Relaxed structures: AuSb

One point defect at a time was put into AuSb: Sb vacancy; Sb-on-Au antisite; Ar interstitial. The perfect cell has 32 atoms. Its lattice was held, and the atoms relaxed.

AuSb (Fm-3m), relaxed in PBEsol:
{"group": "Fm-3m", "cell": {"a": 5.654}, "sites": [["Au", "4a", 0, 0, 0], ["Sb", "4b", 0, 0, 0.5]]}

A neutral Sb vacancy in AuSb (Fm-3m), 32-atom cell, relaxed in PBEsol:
{"group": "Im-3m", "cell": {"a": 11.307}, "sites": [["Au", "8c", 0.25, 0.25, 0.25], ["Au", "12d", 0, 0.25, 0.5], ["Au", "12e", 0, 0, 0.2474], ["Sb", "6b", 0, 0, 0.5], ["Sb", "24h", 0, 0.2465, 0.2465]]}

A neutral Sb vacancy in AuSb (Fm-3m), 32-atom cell, relaxed in r2SCAN:
{"group": "Im-3m", "cell": {"a": 11.398}, "sites": [["Au", "8c", 0.25, 0.25, 0.25], ["Au", "12d", 0, 0.25, 0.5], ["Au", "12e", 0, 0, 0.2482], ["Sb", "6b", 0, 0, 0.5], ["Sb", "24h", 0, 0.2453, 0.2453]]}

A neutral Sb-on-Au antisite in AuSb (Fm-3m), 32-atom cell, relaxed in PBEsol:
{"group": "Im-3m", "cell": {"a": 11.307}, "sites": [["Au", "6b", 0, 0, 0.5], ["Au", "24h", 0, 0.2497, 0.2497], ["Sb", "2a", 0, 0, 0], ["Sb", "8c", 0.25, 0.25, 0.25], ["Sb", "12d", 0, 0.25, 0.5], ["Sb", "12e", 0, 0, 0.2602]]}

A neutral Sb-on-Au antisite in AuSb (Fm-3m), 32-atom cell, relaxed in r2SCAN:
{"group": "Im-3m", "cell": {"a": 11.398}, "sites": [["Au", "6b", 0, 0, 0.5], ["Au", "24h", 0, 0.25, 0.25], ["Sb", "2a", 0, 0, 0], ["Sb", "8c", 0.25, 0.25, 0.25], ["Sb", "12d", 0, 0.25, 0.5], ["Sb", "12e", 0, 0, 0.2598]]}

A neutral Ar interstitial in AuSb (Fm-3m), 32-atom cell, relaxed in PBEsol:
33
Lattice="5.6536 -5.6536 5.6536 5.6536 5.6536 -5.6536 -5.6536 5.6536 5.6536" pbc="T T T"
Au 5.885 5.233 -5.139
Sb 2.703 2.956 -2.27
Sb 5.468 5.335 -2.313
Au 2.719 5.787 -2.259
Au 8.711 2.394 -0.609
Sb 5.941 2.67 -0.417
Au 3.032 8.199 -0.314
Sb 0.475 2.321 0.276
Au 3.216 2.565 0.514
Au 5.828 5.445 0.524
Sb 8.624 -0.231 0.601
Sb 3.027 5.479 0.601
Au 2.608 0.188 2.314
Au 5.578 2.993 2.35
Au -0.197 8.525 2.35
Sb 5.416 0.083 2.383
Sb 8.193 2.761 2.6
Sb 0.035 5.91 2.6
Sb 3.115 2.981 3.34
Au 5.474 -2.678 3.418
Ar 0.1 2.696 3.446
Au 2.663 5.73 3.394
Sb 5.494 5.746 3.384
Au 6.056 -0.261 5.045
Sb 2.739 0.057 5.15
Sb 5.779 2.509 5.237
Sb -2.543 5.339 5.162
Au 0.251 5.417 5.339
Au 3.004 2.622 6.177
Sb 0.156 2.64 6.46
Au 4.306 -1.51 6.762
Sb -2.941 3.034 8.036
Au 2.552 0.244 8.141
